Relaxed point defects in YAl7N8 (Cm)

Each is one defect in a periodic cell, named by the atoms that it adds and removes. Nearby atoms may have rearranged, and its site needn't be the most stable one. Unless it was free, the lattice is the bulk crystal's, which may come from another functional.

C in place of one N atom (Al28CN31Y4, charge +2, atomic moments summing to 0.6 μB), loosely relaxed in r2SCAN:
64
Lattice="-5.0444 6.3776 5.5567 5.0444 6.3776 -5.5567 -5.1376 6.3776 -5.5599" pbc="T T T"
Al -0.07 11.049 -8.326
N -0.793 9.529 -7.562
Al -2.862 15.881 -7.461
Al -2.658 9.538 -7.414
Al -2.537 12.687 -7.355
N -0.602 12.609 -7.282
Y -0.064 9.621 -5.557
N -3.076 6.389 -5.5
Al -0.052 6.355 -5.493
N 1.96 6.39 -5.482
N 2.156 9.542 -5.475
N -3.117 9.579 -5.488
Al -5.082 9.763 -5.504
N -2.908 12.754 -5.502
N -3.098 15.935 -5.548
Al -5.15 16.014 -5.474
Al -0.051 12.746 -5.393
Al -2.533 7.947 -4.565
N -5.753 11.222 -4.576
N -0.664 7.828 -4.527
Al -2.533 11.194 -4.521
Al -2.515 14.331 -4.535
N -5.804 14.565 -4.482
N -5.751 17.513 -4.525
Al 2.323 7.963 -4.443
N -0.676 11.314 -4.396
C -5.889 8.616 -3.952
Al -5.091 11.206 -2.883
Al -0.022 4.759 -2.787
Al -0.126 7.892 -2.761
Al -5.138 14.359 -2.754
N -3.197 4.7 -2.722
N 1.901 4.774 -2.726
N -3.11 7.932 -2.687
N -3.204 11.115 -2.699
Al -0.027 11.21 -2.677
N -3.195 14.348 -2.723
Al -4.914 7.67 -2.556
N 1.774 7.861 -2.647
N -5.889 9.324 -2.622
N -0.758 6.299 -2.054
N -0.72 12.781 -1.922
Al -2.472 3.146 -1.808
N -0.547 3.161 -1.782
Al -2.576 6.275 -1.812
N -0.553 9.547 -1.799
Al -2.47 9.563 -1.793
Al -7.625 12.736 -1.796
N -5.675 12.686 -1.809
Al -2.613 12.749 -1.834
Y -5.224 9.59 -0.248
Y 0.051 6.548 -0.085
N -3.02 9.578 0.018
Y -0.151 0.297 0.134
N -3.122 6.377 0.057
Al -2.491 4.814 1.005
N -5.671 7.926 1.042
Al -2.546 8.013 1.009
Al -2.524 11.122 1.004
Al -7.625 11.187 1
N -5.721 11.232 1.011
N -3.14 4.784 2.832
N -3.145 7.923 2.844
Al -5.048 7.954 2.804

C in place of one N atom (Al70CN79Y10, charge -1), loosely relaxed in r2SCAN:
160
Lattice="10.2286 -3.1888 5.5615 -4.9978 -3.1888 11.115 0 -12.7551 0" pbc="T T T"
Al 0 -9.59 0.077
Al -0.037 -3.194 0.105
Al 5.1 -14.314 2.833
Al 0.028 -11.154 2.817
Al 5.086 -11.194 2.83
Al 0.007 -8.024 2.81
Al 5.1 -7.927 2.828
Al 0.002 -4.753 2.82
Al 5.092 -4.81 2.823
Al -0.003 -1.618 2.829
N 1.965 -11.122 2.904
N 1.936 -7.998 2.853
N 1.928 -4.751 2.852
N 1.929 -1.616 2.858
N 4.378 -12.76 3.574
N -0.716 -9.568 3.573
N 4.366 -6.368 3.561
N -0.721 -3.198 3.561
Al 2.507 -12.75 3.745
Al 2.494 -6.375 3.729
N -0.509 -12.775 3.807
Al 2.664 -9.56 3.765
N 4.588 -9.552 3.765
N -0.511 -6.383 3.753
Al 2.643 -3.184 3.754
N 4.564 -3.188 3.758
N 2.024 -12.755 5.649
Y 5.129 -12.768 5.583
N 7.303 -12.75 5.598
Y 0.049 -9.57 5.564
N 2.238 -9.557 5.617
N 7.116 -9.566 5.63
N 2.017 -6.376 5.632
Y 5.13 -6.369 5.566
N 7.318 -6.384 5.606
Y 0.03 -3.181 5.567
N 2.218 -3.188 5.608
N 7.061 -3.217 5.617
Al 0.018 -12.758 5.672
Al 5.119 -9.564 5.659
Al 0.015 -6.379 5.65
Al 5.098 -3.196 5.659
Al 2.618 -14.368 6.595
Al 7.762 -14.363 6.564
Al -2.473 -14.324 6.591
C 9.669 -14.305 6.599
N 9.596 -11.285 6.638
Al -2.466 -11.169 6.581
Al 7.727 -11.191 6.578
Al 2.63 -11.14 6.589
N 4.501 -11.024 6.648
N 4.502 -8.097 6.649
Al -2.466 -7.954 6.579
Al 2.628 -7.982 6.589
Al 7.718 -7.96 6.584
N 9.59 -7.856 6.647
N -0.595 -7.839 6.646
N -0.595 -4.915 6.645
Al -2.468 -4.796 6.582
Al 2.613 -4.766 6.59
Al 7.71 -4.792 6.588
N 4.482 -14.495 6.658
N -0.601 -14.218 6.663
N -0.596 -11.288 6.654
N 9.566 -4.948 6.675
N 4.479 -4.656 6.657
N -3.118 -14.369 8.416
Al 5.141 -14.388 8.384
N 7.052 -14.384 8.418
Al 0.054 -14.312 8.388
N 1.973 -14.318 8.418
Al 0.055 -11.187 8.383
N 1.977 -11.181 8.412
N -3.114 -11.115 8.402
Al 5.147 -11.126 8.379
N 7.071 -11.133 8.409
N -3.118 -7.991 8.405
Al 5.147 -8.003 8.381
N 7.07 -8.002 8.413
Al 0.051 -7.931 8.378
N 1.977 -7.934 8.414
Al 0.049 -4.813 8.379
N 1.97 -4.812 8.416
N 7.061 -4.752 8.418
N -3.117 -4.744 8.406
Al 5.138 -4.744 8.385
N 4.403 -15.946 9.121
N -0.666 -12.747 9.11
N 4.416 -9.563 9.111
N -0.682 -6.372 9.113
Al 2.534 -15.941 9.297
Al 7.797 -15.936 9.314
Al 7.646 -12.766 9.277
Al -2.54 -12.739 9.282
Al 2.686 -12.749 9.317
N 4.612 -12.749 9.313
Al -2.393 -9.556 9.308
N -0.467 -9.557 9.315
Al 2.546 -9.56 9.287
Al 7.795 -9.571 9.308
Al -2.554 -6.368 9.286
Al 2.7 -6.372 9.315
N 4.624 -6.377 9.316
Al 7.638 -6.375 9.286
Al -2.385 -3.178 9.311
N -0.464 -3.186 9.312
Y 5.176 -15.928 11.12
Y 0.045 -12.755 11.135
Y 5.179 -9.563 11.115
Y 0.088 -6.371 11.117
Y -4.966 -3.285 11.066
N -2.77 -15.948 11.16
Al 0.034 -15.936 11.227
N 2.052 -15.937 11.194
N 7.362 -15.938 11.173
N -2.969 -12.714 11.174
N 2.247 -12.745 11.164
Al 5.155 -12.745 11.205
N 7.155 -12.749 11.187
N -2.81 -9.551 11.16
Al 0.068 -9.554 11.214
N 2.068 -9.555 11.186
N 7.369 -9.564 11.162
N -3.026 -6.37 11.19
N 2.277 -6.37 11.165
Al 5.156 -6.368 11.214
N 7.16 -6.373 11.191
Al 2.657 -14.324 12.142
Al 2.66 -11.171 12.14
Al -2.41 -11.128 12.142
Al -2.423 -7.979 12.141
Al 2.672 -7.948 12.145
Al 2.67 -4.789 12.148
N -0.575 -14.479 12.223
Al -2.48 -14.357 12.154
N 4.531 -14.199 12.191
N 4.535 -11.283 12.198
N -0.537 -11.007 12.213
N -0.549 -8.092 12.205
N 4.545 -7.838 12.193
N 4.545 -4.902 12.196
Al -2.411 -4.76 12.151
N -0.54 -4.659 12.216
Al 5.176 -17.554 13.944
Al 5.184 -14.299 13.922
Al 5.183 -11.184 13.933
Al 5.182 -7.924 13.929
N 2.02 -17.501 13.969
N 2.015 -14.369 13.965
N 2.024 -11.121 13.968
N 2.017 -7.999 13.963
N 4.437 -6.365 14.633
N 4.456 -12.741 14.66
N 4.669 -15.906 14.835
Al 2.586 -12.75 14.841
Al 2.583 -6.37 14.85
Al 2.746 -15.933 14.873
Al 2.742 -9.558 14.87
N 4.668 -9.557 14.87
Y 5.226 -12.763 16.664

Sr in place of one Y atom (Al28N32SrY3, charge +1, atomic moments summing to 1.5 μB), loosely relaxed in r2SCAN:
64
Lattice="-5.0444 6.3776 5.5567 5.0444 6.3776 -5.5567 -5.1376 6.3776 -5.5599" pbc="T T T"
Al -0.063 11.116 -8.306
N -0.801 9.56 -7.553
Al -2.661 9.566 -7.391
Al -2.522 12.74 -7.359
Al -2.701 15.921 -7.391
N -0.592 12.734 -7.346
Y -0.062 9.593 -5.552
Y -5.125 12.782 -5.565
N -2.873 6.377 -5.513
Al -0.096 6.373 -5.461
N 1.961 6.385 -5.497
Al -5.116 9.623 -5.484
N -3.146 9.564 -5.484
N 2.126 9.565 -5.507
N -2.932 12.753 -5.504
Al -0.053 12.758 -5.451
N -3.135 15.938 -5.494
Al -5.14 15.96 -5.447
Al -2.526 7.935 -4.538
N -0.649 7.853 -4.469
Al 2.458 7.997 -4.513
N -5.77 11.047 -4.493
Al -2.563 11.176 -4.525
Al -2.555 14.337 -4.533
N -5.778 14.488 -4.475
N -5.772 17.386 -4.455
N -5.823 8.257 -4.352
N -0.691 11.314 -4.432
Al -5.129 11.124 -2.768
N -3.188 4.741 -2.705
Al -0.023 4.812 -2.738
N 1.895 4.805 -2.7
Al -5.063 7.944 -2.677
Al -0.042 7.92 -2.727
N 1.875 7.925 -2.691
N -3.175 7.983 -2.703
N -3.218 11.112 -2.708
Al 0.013 11.114 -2.745
Al -5.136 14.388 -2.745
N -3.214 14.382 -2.717
N -0.826 12.754 -2.22
N -5.865 9.525 -2.077
N -0.758 6.36 -2.003
Al -2.746 12.752 -1.854
Al -2.49 3.183 -1.805
N -0.553 3.17 -1.788
Al -2.618 6.354 -1.828
Al -2.479 9.558 -1.799
N -0.551 9.56 -1.792
Al -7.551 12.748 -1.793
N -5.619 12.737 -1.819
Sr -0.069 0.105 -0.082
Y -5.117 9.573 -0.04
N -2.932 9.564 0.044
N -3.113 6.374 0.074
Al -2.503 4.771 1.015
Al -2.505 7.99 1.017
Al -2.494 11.133 1.029
Al -7.597 11.19 1.02
N -5.719 7.857 1.086
N -5.707 11.27 1.088
Al -5.03 8.012 2.78
N -3.14 4.8 2.852
N -3.141 7.937 2.856

Sr in place of one Y atom (Al28N32SrY3, charge +3), loosely relaxed in r2SCAN:
64
Lattice="-5.0444 6.3776 5.5567 5.0444 6.3776 -5.5567 -5.1376 6.3776 -5.5599" pbc="T T T"
N -1.099 11.96 -9.623
N -1.195 13.255 -9.498
Al -0.027 11.215 -8.142
N -0.754 9.62 -7.604
Al -2.593 9.546 -7.477
Al -2.64 15.9 -7.489
Al -2.556 12.704 -7.258
N -0.582 12.692 -7.098
Al -4.813 10.124 -5.855
Sr -4.942 7.412 -5.741
Al -4.97 15.839 -5.695
Y -0.017 9.595 -5.557
N -2.867 6.375 -5.545
N 2.222 9.413 -5.472
N -3.079 9.547 -5.538
N -3.077 12.713 -5.457
N -3.106 15.939 -5.55
N -5.7 10.971 -4.57
N -0.608 7.841 -4.487
Al 2.245 7.781 -4.531
Al -2.442 7.913 -4.509
Al -2.501 11.199 -4.49
Al -2.555 14.295 -4.53
N -5.766 14.759 -4.483
N -0.647 11.275 -4.412
Al -0.057 4.832 -2.815
Al -5.075 11.067 -2.817
Al -5.076 14.426 -2.759
N -3.195 4.736 -2.71
N 1.868 4.793 -2.69
N -3.209 7.939 -2.734
Al -0.038 7.892 -2.737
N 1.864 7.869 -2.658
N -3.18 11.091 -2.719
Al -0.005 11.208 -2.677
N -3.173 14.366 -2.724
Al -5.099 7.801 -2.553
N -5.83 9.444 -2.184
N -0.73 6.34 -1.972
N -5.667 12.737 -1.961
N -0.749 12.747 -1.96
N -0.517 3.182 -1.862
Al -7.572 12.7 -1.867
Al -2.457 3.134 -1.806
Al -2.596 6.337 -1.821
N -0.554 9.533 -1.835
Al -2.489 9.566 -1.814
Al -2.626 12.722 -1.831
Y -5.158 9.562 -0.091
N -2.937 9.625 0.039
Al -5.256 12.732 -0.024
N -3.332 12.713 -0.03
N -3.003 6.37 0.108
Y -0.145 6.52 0.098
Al -5.016 6.347 0.219
Al -2.449 4.669 1.018
N -5.734 7.845 1.033
Al -2.519 8.077 1.035
Al -7.62 11.192 0.99
Al -2.747 11.234 0.96
N -5.745 11.265 1.037
Al -5.087 7.914 2.706
N -3.122 4.755 2.81
N -3.164 7.936 2.843

Sr in place of one Y atom (Al28N32SrY3, atomic moments summing to 0.8 μB), loosely relaxed in r2SCAN:
64
Lattice="-5.0444 6.3776 5.5567 5.0444 6.3776 -5.5567 -5.1376 6.3776 -5.5599" pbc="T T T"
Al -0.082 11.134 -8.304
N -0.805 9.563 -7.544
Al -2.67 9.573 -7.381
Al -2.521 12.755 -7.362
N -0.599 12.755 -7.351
Al -2.67 15.937 -7.381
Y -0.04 9.567 -5.557
Y -5.129 12.756 -5.556
N -2.817 6.378 -5.514
Al -0.121 6.378 -5.451
N 1.935 6.377 -5.498
N -3.157 9.562 -5.485
N 2.14 9.57 -5.51
N -2.942 12.755 -5.505
Al -0.066 12.755 -5.475
N -3.157 15.949 -5.485
Al -5.162 9.554 -5.436
Al -5.162 15.956 -5.436
Al -2.545 7.944 -4.53
N -0.661 7.863 -4.452
Al 2.555 7.987 -4.525
N -5.77 11.041 -4.473
Al -2.568 11.167 -4.54
N -0.691 11.3 -4.467
Al -2.568 14.343 -4.54
N -5.77 14.469 -4.473
N -5.783 8.128 -4.442
N -5.782 17.381 -4.442
Al -0.003 11.123 -2.77
N -3.198 4.756 -2.702
Al -0.028 4.821 -2.724
N 1.887 4.815 -2.693
Al -0.028 7.934 -2.724
N 1.887 7.94 -2.693
Al -5.127 7.999 -2.748
N -3.198 7.999 -2.702
Al -5.13 11.112 -2.744
N -3.211 11.114 -2.717
Al -5.13 14.398 -2.744
N -3.211 14.396 -2.717
N -0.851 12.755 -2.256
N -0.765 6.378 -1.993
N -5.85 9.569 -1.987
Al -2.487 3.199 -1.803
N -0.557 3.183 -1.792
Al -2.635 6.378 -1.831
Al -2.487 9.556 -1.803
N -0.558 9.573 -1.792
Al -7.53 12.755 -1.799
N -5.61 12.755 -1.825
Al -2.747 12.755 -1.85
Y -5.084 9.564 -0.001
N -2.904 9.563 0.046
N -3.116 6.377 0.078
Al -2.497 4.766 1.022
Al -2.497 7.989 1.022
Al -2.49 11.146 1.032
Al -7.589 11.189 1.027
N -5.736 7.833 1.09
N -5.706 11.27 1.105
Al -5.048 8.009 2.787
N -3.148 4.816 2.857
N -3.149 7.939 2.857
Sr -5.035 6.378 5.411

Sr in place of one Y atom (Al28N32SrY3, charge +2, atomic moments summing to 0.7 μB), loosely relaxed in r2SCAN:
64
Lattice="-5.0444 6.3776 5.5567 5.0444 6.3776 -5.5567 -5.1376 6.3776 -5.5599" pbc="T T T"
N -0.975 11.883 -9.73
N -1.186 13.272 -9.49
Al -0.056 11.215 -8.183
N -0.775 9.611 -7.598
Al -2.62 9.555 -7.467
Al -2.669 15.909 -7.467
Al -2.532 12.715 -7.298
N -0.573 12.68 -7.098
Sr -4.917 7.238 -5.756
Al -4.877 10.041 -5.81
Al -5.028 15.904 -5.652
Y 0.019 9.585 -5.576
N -2.777 6.37 -5.55
N 2.251 9.412 -5.457
N -3.11 9.539 -5.524
N -3.037 12.728 -5.464
N -3.136 15.958 -5.532
N -5.706 11.008 -4.569
Al 2.294 7.763 -4.49
Al -2.456 7.928 -4.512
N -0.62 7.866 -4.479
Al -2.502 11.199 -4.5
Al -2.548 14.315 -4.534
N -5.768 14.725 -4.482
N -0.644 11.253 -4.434
Al -0.045 4.839 -2.799
Al -5.088 11.072 -2.818
Al -5.089 14.424 -2.758
N -3.202 4.727 -2.697
N 1.856 4.8 -2.681
N -3.223 7.948 -2.731
Al -0.049 7.915 -2.73
N -3.196 11.092 -2.724
Al -0.022 11.21 -2.694
N -3.186 14.372 -2.724
Al -5.132 7.792 -2.582
N 1.829 7.895 -2.63
N -5.851 9.453 -2.177
N -0.758 6.354 -1.981
N -5.655 12.733 -1.96
N -0.779 12.754 -2.027
N -0.535 3.172 -1.854
Al -7.553 12.71 -1.873
Al -2.459 3.134 -1.803
Al -2.621 6.339 -1.816
Al -2.495 9.57 -1.815
N -0.575 9.557 -1.827
Al -2.641 12.726 -1.833
Y -5.115 9.578 -0.098
N -2.903 9.635 0.049
Al -5.278 12.735 0.003
N -3.335 12.713 -0.021
N -3.018 6.369 0.114
Y -0.09 6.529 0.056
Al -5.029 6.351 0.214
Al -2.451 4.686 1.022
N -5.723 7.868 1.026
Al -2.514 8.066 1.032
Al -7.605 11.185 1.009
Al -2.661 11.255 0.991
N -5.737 11.245 1.055
Al -5.095 7.92 2.717
N -3.133 4.772 2.813
N -3.167 7.934 2.839

Sr in place of one Y atom (Al70N80SrY9, charge -1), loosely relaxed in r2SCAN:
160
Lattice="10.2286 -3.1888 5.5615 -4.9978 -3.1888 11.115 0 -12.7551 0" pbc="T T T"
Al -0.035 -9.572 0.114
Al -0.038 -3.183 0.113
Al 5.114 -14.318 2.834
Al 5.118 -11.19 2.837
Al 0.003 -11.118 2.814
Al 0.006 -8.006 2.824
Al 5.101 -7.937 2.825
Al 5.097 -4.819 2.823
Al 0.006 -4.75 2.824
Al 0.004 -1.637 2.814
N 1.939 -11.129 2.852
N 1.933 -8.003 2.854
N 1.933 -4.754 2.853
N 1.939 -1.623 2.851
N 4.374 -12.753 3.557
N -0.717 -9.553 3.582
N 4.369 -6.379 3.558
N -0.714 -3.202 3.58
Al 2.501 -12.754 3.724
Al 2.499 -6.378 3.728
N -0.507 -12.754 3.761
Al 2.657 -9.569 3.753
N 4.584 -9.562 3.765
N -0.507 -6.379 3.759
Al 2.654 -3.186 3.754
N 4.578 -3.192 3.763
Al 0.017 -12.753 5.649
N 2.025 -12.753 5.63
Y 5.131 -12.76 5.564
N 7.312 -12.746 5.606
Y 0.049 -9.568 5.572
N 2.238 -9.566 5.607
N 7.112 -9.565 5.633
N 2.024 -6.379 5.632
Y 5.131 -6.373 5.564
N 7.311 -6.385 5.601
Y 0.04 -3.188 5.576
N 2.229 -3.189 5.607
N 7.098 -3.188 5.63
Al 5.115 -9.565 5.658
Al 0.019 -6.38 5.653
Al 5.121 -3.19 5.658
N 4.496 -14.483 6.648
Al 2.627 -14.366 6.584
Al -2.47 -14.33 6.584
Al 7.735 -14.335 6.584
N -0.596 -14.209 6.643
N -0.594 -11.292 6.648
Al -2.466 -11.178 6.585
Al 7.72 -11.177 6.586
Al 2.629 -11.146 6.585
N 4.5 -11.03 6.647
N 4.5 -8.103 6.648
Al -2.463 -7.957 6.586
Al 2.63 -7.988 6.587
Al 7.72 -7.954 6.585
N -0.591 -7.842 6.65
N -0.593 -4.923 6.645
Al -2.467 -4.799 6.585
Al 2.628 -4.765 6.586
Al 7.734 -4.796 6.583
N 4.496 -4.65 6.648
N 9.559 -14.149 6.695
N 9.591 -11.272 6.653
N 9.59 -7.861 6.653
N 9.558 -4.983 6.695
N -3.115 -14.383 8.408
Al 5.144 -14.386 8.378
N 7.061 -14.379 8.42
Al 0.062 -14.309 8.368
N 1.983 -14.312 8.407
Al 0.051 -11.197 8.378
N 1.977 -11.189 8.409
N -3.113 -11.131 8.411
Al 5.147 -11.127 8.378
N 7.069 -11.13 8.415
N -3.11 -7.999 8.411
Al 5.148 -8.006 8.38
N 7.071 -8.003 8.414
Al 0.052 -7.936 8.381
N 1.977 -7.943 8.411
N -3.113 -4.75 8.409
Al 0.064 -4.824 8.371
N 1.984 -4.819 8.409
N 7.063 -4.752 8.419
Al 5.144 -4.745 8.38
N 4.402 -15.943 9.108
N -0.677 -12.757 9.109
N 4.413 -9.567 9.106
N -0.673 -6.375 9.114
Al 2.531 -15.943 9.294
Al 7.797 -15.943 9.309
Al -2.551 -12.762 9.287
Al 2.703 -12.753 9.311
N 4.625 -12.753 9.315
Al 7.64 -12.757 9.291
Al -2.391 -9.566 9.31
N -0.465 -9.567 9.314
Al 2.544 -9.566 9.288
Al 7.799 -9.566 9.312
Al -2.548 -6.37 9.29
Al 2.707 -6.379 9.311
N 4.627 -6.379 9.305
Al 7.643 -6.374 9.289
Al -2.352 -3.188 9.302
N -0.429 -3.188 9.273
Y 5.184 -15.926 11.104
Y 0.097 -12.742 11.112
Y -4.996 -9.567 11.111
Y 5.19 -9.584 11.106
Y 0.104 -6.391 11.116
Sr -4.918 -3.188 11.078
N -2.584 -15.942 11.157
Al -0.001 -15.944 11.213
N 2.048 -15.941 11.187
N 7.372 -15.941 11.165
N -3.014 -12.756 11.19
N 2.284 -12.752 11.162
Al 5.152 -12.757 11.219
N 7.155 -12.755 11.195
N -2.806 -9.567 11.163
Al 0.064 -9.566 11.218
N 2.065 -9.568 11.187
N 7.377 -9.569 11.165
N -3.018 -6.375 11.19
N 2.291 -6.379 11.163
Al 5.155 -6.376 11.205
N 7.162 -6.378 11.19
Al -2.377 -14.366 12.145
Al 2.66 -14.341 12.142
Al 2.674 -11.176 12.145
Al -2.418 -11.148 12.142
Al -2.42 -7.984 12.142
Al 2.684 -7.957 12.145
Al -2.378 -4.766 12.144
Al 2.671 -4.79 12.141
N -0.499 -14.447 12.225
N 4.536 -14.217 12.208
N 4.544 -11.293 12.209
N -0.546 -11.027 12.21
N -0.549 -8.106 12.207
N 4.558 -7.861 12.168
N 4.55 -4.894 12.168
N -0.503 -4.685 12.222
Al 5.176 -17.584 13.92
Al 5.187 -14.319 13.939
Al 5.191 -11.189 13.941
Al 5.18 -7.927 13.922
N 2.026 -17.497 13.972
N 2.037 -14.377 13.978
N 2.026 -11.133 13.967
N 2.014 -8.011 13.961
N 4.412 -6.38 14.549
N 4.466 -12.753 14.669
Al 2.598 -12.753 14.846
Al 2.602 -6.377 14.837
Al 2.753 -15.946 14.876
N 4.676 -15.943 14.874
Al 2.747 -9.563 14.87
N 4.672 -9.567 14.871

Mn in place of one Y atom (Al28MnN32Y3, charge +4), loosely relaxed in r2SCAN:
64
Lattice="-5.0444 6.3776 5.5567 5.0444 6.3776 -5.5567 -5.1376 6.3776 -5.5599" pbc="T T T"
Al -0.043 11.206 -8.27
N -0.783 9.641 -7.628
Al -2.657 9.602 -7.43
Al -2.55 12.755 -7.357
Al -2.656 15.908 -7.43
N -0.609 12.755 -7.325
Al -5.081 9.561 -5.557
Y -0.094 9.591 -5.555
Al -5.081 15.949 -5.556
Mn -5.099 6.373 -5.513
N -3.346 6.379 -5.519
Al -0.103 6.378 -5.497
N 1.844 6.377 -5.493
N 2.148 9.515 -5.502
N -3.124 9.582 -5.51
N -2.995 12.756 -5.513
N -3.124 15.929 -5.511
N -5.638 7.803 -4.673
N -5.64 17.702 -4.669
Al 2.474 7.921 -4.576
N -0.77 7.822 -4.517
Al -2.617 8.021 -4.506
N -5.743 10.925 -4.481
Al -2.554 11.215 -4.512
Al -2.555 14.297 -4.512
N -5.744 14.584 -4.481
N -0.669 11.323 -4.368
Al -0.037 4.835 -2.775
N 1.907 4.827 -2.761
Al -0.036 7.92 -2.774
N 1.908 7.928 -2.762
N -3.204 4.757 -2.704
Al -5.087 7.925 -2.714
N -3.204 7.999 -2.705
Al -5.115 11.106 -2.74
Al 0.029 11.128 -2.674
N -3.17 11.163 -2.677
N -3.17 14.347 -2.677
Al -5.115 14.405 -2.739
N -5.826 9.491 -2.073
N -0.735 6.377 -2.013
Al -7.628 12.755 -1.899
Al -2.476 3.179 -1.804
N -0.55 3.216 -1.816
Al -2.607 6.378 -1.832
N -0.548 9.539 -1.816
Al -2.474 9.576 -1.805
N -5.714 12.755 -1.817
Al -2.689 12.755 -1.76
N -0.577 12.756 -1.587
Y -0.063 6.378 0.024
Y -5.14 9.542 0.003
N -3.052 6.378 0.085
N -2.898 9.618 0.052
Al -5.067 6.378 0.151
Al -2.492 4.728 1.019
Al -2.493 8.028 1.019
Al -2.572 11.21 0.982
N -5.816 11.311 1.039
Al -7.664 11.112 1.05
N -5.714 7.81 1.188
N -3.13 4.79 2.847
N -3.13 7.965 2.847
Al -5.016 8.006 2.882

Mn in place of one Y atom (Al28MnN32Y3, atomic moments summing to 3.7 μB), relaxed in r2SCAN:
64
Lattice="-5.0444 6.3776 5.5567 5.0444 6.3776 -5.5567 -5.1376 6.3776 -5.5599" pbc="T T T"
Al -0.058 11.174 -8.303
N -0.789 9.607 -7.581
Al -2.667 9.583 -7.409
Al -2.533 12.756 -7.367
Al -2.665 15.929 -7.412
N -0.602 12.755 -7.336
Mn -5.114 6.353 -5.528
Al -0.083 6.365 -5.483
N 1.874 6.379 -5.497
Al -5.155 9.502 -5.495
N 2.128 9.543 -5.513
N -3.154 9.563 -5.5
Y -0.083 9.573 -5.53
N -2.967 12.752 -5.514
N -3.14 15.927 -5.502
Al -5.125 16.001 -5.493
Al -0.055 12.761 -5.433
N -5.751 7.943 -4.556
Al -2.626 7.926 -4.559
Al 2.548 7.944 -4.57
N -0.744 7.814 -4.497
N -5.759 10.971 -4.486
Al -2.56 11.181 -4.524
Al -2.549 14.323 -4.527
N -5.748 14.544 -4.481
N -5.681 17.577 -4.531
N -0.682 11.313 -4.415
Al -0.037 4.822 -2.763
Al -0.043 7.935 -2.761
Al -5.127 7.955 -2.776
N -3.192 4.756 -2.707
N 1.902 4.822 -2.736
N 1.893 7.936 -2.738
N -3.205 7.998 -2.712
Al -5.123 11.12 -2.743
N -3.183 11.155 -2.692
Al -0.012 11.219 -2.673
Al -5.12 14.396 -2.736
N -3.185 14.368 -2.697
N -0.744 6.379 -2.003
N -5.834 9.53 -2.038
Al -2.479 3.19 -1.808
N -0.554 3.205 -1.816
Al -2.619 6.378 -1.838
Al -2.472 9.571 -1.815
N -0.548 9.565 -1.815
Al -7.632 12.744 -1.816
N -5.691 12.756 -1.817
Al -2.584 12.768 -1.785
N -0.665 12.788 -1.824
Y -0.028 6.379 0.027
Y -5.093 9.553 -0.002
N -2.878 9.603 0.049
N -8.17 12.706 0.021
N -3.082 6.385 0.075
Al -2.499 4.742 1.02
Al -2.485 8.019 1.027
Al -7.647 11.168 1.006
Al -2.478 11.204 0.994
N -5.716 7.837 1.132
N -5.77 11.289 1.06
N -3.142 4.796 2.834
N -3.137 7.958 2.842
Al -5.055 7.944 2.873

Mn in place of one Y atom (Al28MnN32Y3, charge -2, atomic moments summing to 3.9 μB), loosely relaxed in r2SCAN:
64
Lattice="-5.0444 6.3776 5.5567 5.0444 6.3776 -5.5567 -5.1376 6.3776 -5.5599" pbc="T T T"
Al -0.091 11.167 -8.295
N -0.788 9.589 -7.524
Al -2.663 9.577 -7.384
Al -2.524 12.756 -7.359
Al -2.66 15.937 -7.42
N -0.6 12.765 -7.31
Mn -5.038 18.901 -5.663
N -2.984 6.388 -5.524
Al -0.115 6.376 -5.488
N 1.84 6.381 -5.493
Al -5.152 9.49 -5.478
N 2.158 9.544 -5.524
N -3.141 9.578 -5.486
Y -0.046 9.588 -5.493
N -2.952 12.748 -5.5
N -3.081 15.913 -5.501
Al -5.116 16.166 -5.547
Al -0.052 12.74 -5.402
Al -2.611 7.934 -4.559
Al 2.613 7.924 -4.587
N -5.712 7.97 -4.564
N -0.721 7.827 -4.49
N -5.734 11.015 -4.517
Al -2.533 11.182 -4.502
Al -2.536 14.325 -4.52
N -5.75 14.59 -4.506
N -0.658 11.303 -4.36
N -5.811 17.512 -4.423
Al -0.046 7.915 -2.766
Al -5.131 7.951 -2.818
Al -5.13 11.124 -2.763
Al -5.138 14.415 -2.758
N -3.205 4.756 -2.715
Al -0.041 4.806 -2.748
N 1.881 4.818 -2.696
N 1.898 7.928 -2.735
N -3.216 7.983 -2.717
N -3.206 11.14 -2.694
N -3.213 14.382 -2.709
Al 0.005 11.221 -2.515
N -5.833 9.535 -2.059
N -0.757 6.359 -2.006
N -0.606 9.481 -1.85
N -0.779 12.822 -1.905
Al -2.481 3.189 -1.82
N -0.558 3.201 -1.816
Al -2.63 6.375 -1.845
Al -2.501 9.546 -1.818
Al -7.627 12.739 -1.799
N -5.679 12.76 -1.845
Al -2.619 12.769 -1.786
Y -0.016 6.433 0.016
Y -5.141 9.556 -0.009
N -2.939 9.597 0.036
N -3.081 6.393 0.07
Al -2.471 4.752 0.998
Al -2.483 8.043 1.023
Al -7.648 11.196 0.981
Al -2.504 11.197 1.006
N -5.705 7.834 1.127
N -5.755 11.291 1.077
N -3.101 4.794 2.796
N -3.142 7.96 2.845
Al -5.074 7.93 2.885
